Relaxed structures: Fm-3m Ca(100) on Pnma Ca2Ge(001)

7 cells of Ca(100) on 3 of Ca2Ge(001), with [01-3] along [1-10]; the film is strained by +3.7% and −1.7% in the plane and −1.7% along its normal. The learned potential PET-MAD placed the film on the substrate, for up to three pairs of terminations. DFT then relaxed up to 6 Å on each side of the interface, with the rest of the substrate held and the rest of the film rigid, and the same atoms of each slab alone.

The interface (Ca95Ge30), relaxed in r2SCAN+rVV10:
125
Lattice="4.8228 7.6155 0 -9.6456 7.6155 0 0 0 48" pbc="T T F"
Ca -1.206 3.532 7.021
Ca -6.029 11.148 7.021
Ca -1.206 11.148 7.021
Ge 1.203 1.95 7.68
Ca -3.626 6.615 7.679
Ca 1.197 6.615 7.679
Ge -3.62 9.566 7.68
Ge 1.203 9.566 7.68
Ca -3.626 14.23 7.679
Ca -1.208 1.082 9.182
Ca -6.031 8.698 9.182
Ca -1.208 8.698 9.182
Ge -6.037 5.694 9.305
Ge -1.214 5.694 9.305
Ge -6.037 13.31 9.305
Ca -3.619 3.701 10.071
Ca 1.204 3.701 10.071
Ca -3.619 11.317 10.071
Ca -8.437 7.516 11.351
Ca -3.615 7.516 11.351
Ca 1.208 7.516 11.351
Ge -1.206 1.931 12.03
Ge -6.029 9.546 12.03
Ge -1.206 9.546 12.03
Ca -6.029 4.983 12.271
Ca -1.206 4.983 12.271
Ca -6.029 12.598 12.271
Ca 1.206 2.633 13.644
Ca -3.617 10.248 13.644
Ca 1.206 10.248 13.644
Ge -3.617 5.685 13.885
Ge 1.206 5.685 13.885
Ge -3.617 13.3 13.885
Ca -6.029 7.756 14.562
Ca -1.206 7.756 14.562
Ca 3.617 7.756 14.562
Ca -1.206 3.948 15.852
Ca -6.029 11.564 15.852
Ca -1.206 11.564 15.852
Ge -8.44 9.493 16.529
Ge -3.617 9.493 16.529
Ge 1.206 9.493 16.529
Ca -3.617 6.44 16.77
Ca 1.206 6.44 16.77
Ca -3.617 14.056 16.77
Ca -1.206 1.175 18.143
Ca -6.029 8.79 18.143
Ca -1.206 8.79 18.143
Ge -6.029 5.738 18.384
Ge -1.206 5.738 18.384
Ge 3.617 5.738 18.384
Ca -3.617 3.667 19.061
Ca 1.206 3.667 19.061
Ca -3.617 11.283 19.061
Ca -8.44 7.475 20.351
Ca -3.617 7.475 20.351
Ca 1.206 7.475 20.351
Ge -1.206 1.931 21.028
Ge -6.029 9.546 21.028
Ge -1.206 9.546 21.028
Ca -6.029 4.983 21.269
Ca -1.206 4.983 21.269
Ca -6.029 12.598 21.269
Ca 1.206 2.633 22.642
Ca -3.617 10.248 22.642
Ca 1.206 10.248 22.642
Ge -3.617 5.685 22.883
Ge 1.206 5.685 22.883
Ge -3.617 13.3 22.883
Ca -6.028 7.762 23.523
Ca 3.644 7.758 23.527
Ca -1.232 7.731 23.597
Ca -1.208 3.945 24.756
Ca -6.044 11.534 24.825
Ca -1.183 11.476 24.892
Ge -8.443 9.432 25.453
Ge -3.668 9.465 25.512
Ge 1.222 9.452 25.499
Ca 1.238 6.523 25.749
Ca -3.698 6.494 25.849
Ca -3.585 14.029 25.786
Ca -1.092 1.016 27.172
Ge -1.193 5.68 27.2
Ca -6.155 8.754 27.227
Ca -1.252 8.663 27.31
Ge -6.042 13.228 27.469
Ge -6.028 5.512 27.58
Ca -3.426 3.679 27.794
Ca 1.097 3.876 27.801
Ca -3.673 11.336 27.862
Ca 1.434 7.471 29.819
Ca -7.877 6.685 29.851
Ca -1.766 5.612 30.138
Ca -4.175 8.527 30.333
Ca -0.964 11.221 30.317
Ca -6.178 11.979 30.309
Ca -0.146 2.233 30.684
Ca -2.942 2.773 32.866
Ca -1.377 8.246 32.889
Ca -6.923 9.246 32.95
Ca -3.522 11.489 32.932
Ca 0.709 5.005 32.975
Ca -4.851 6.033 33.023
Ca 4.042 7.082 33.022
Ca -0.053 2.227 35.673
Ca -2.12 5.491 35.673
Ca -7.631 6.579 35.673
Ca 1.325 7.667 35.673
Ca -4.186 8.755 35.673
Ca -0.742 10.93 35.673
Ca -6.253 12.018 35.673
Ca -2.808 2.766 38.382
Ca 0.637 4.942 38.382
Ca -4.875 6.03 38.382
Ca 4.082 7.118 38.382
Ca -1.43 8.206 38.382
Ca -6.941 9.294 38.382
Ca -3.497 11.47 38.382
Ca -0.048 2.216 41.017
Ca -2.115 5.48 41.017
Ca -7.626 6.568 41.017
Ca 1.33 7.656 41.017
Ca -4.181 8.744 41.017
Ca -0.737 10.92 41.017
Ca -6.248 12.008 41.017

The strained slab of Fm-3m Ca(100) alone (Ca35), relaxed in r2SCAN+rVV10:
35
Lattice="4.8228 7.6155 0 -9.6456 7.6155 0 0 0 24" pbc="T T F"
Ca -0.061 2.209 6.657
Ca -2.128 5.473 6.657
Ca -7.64 6.561 6.657
Ca 1.317 7.649 6.657
Ca -4.195 8.737 6.657
Ca -0.75 10.912 6.657
Ca -6.262 12 6.657
Ca -2.821 2.759 9.292
Ca 0.623 4.935 9.292
Ca -4.888 6.023 9.292
Ca 4.068 7.111 9.292
Ca -1.443 8.199 9.292
Ca -6.955 9.287 9.292
Ca -3.51 11.462 9.292
Ca -0.067 2.22 11.999
Ca -2.134 5.484 11.999
Ca -7.645 6.572 11.999
Ca 1.311 7.66 11.999
Ca -4.2 8.748 11.999
Ca -0.756 10.924 11.999
Ca -6.267 12.011 11.999
Ca -2.822 2.759 14.708
Ca 0.623 4.935 14.708
Ca -4.889 6.023 14.708
Ca 4.068 7.111 14.708
Ca -1.444 8.199 14.708
Ca -6.955 9.287 14.708
Ca -3.511 11.463 14.708
Ca -0.062 2.209 17.343
Ca -2.129 5.473 17.343
Ca -7.64 6.561 17.343
Ca 1.316 7.649 17.343
Ca -4.195 8.737 17.343
Ca -0.751 10.913 17.343
Ca -6.262 12.001 17.343
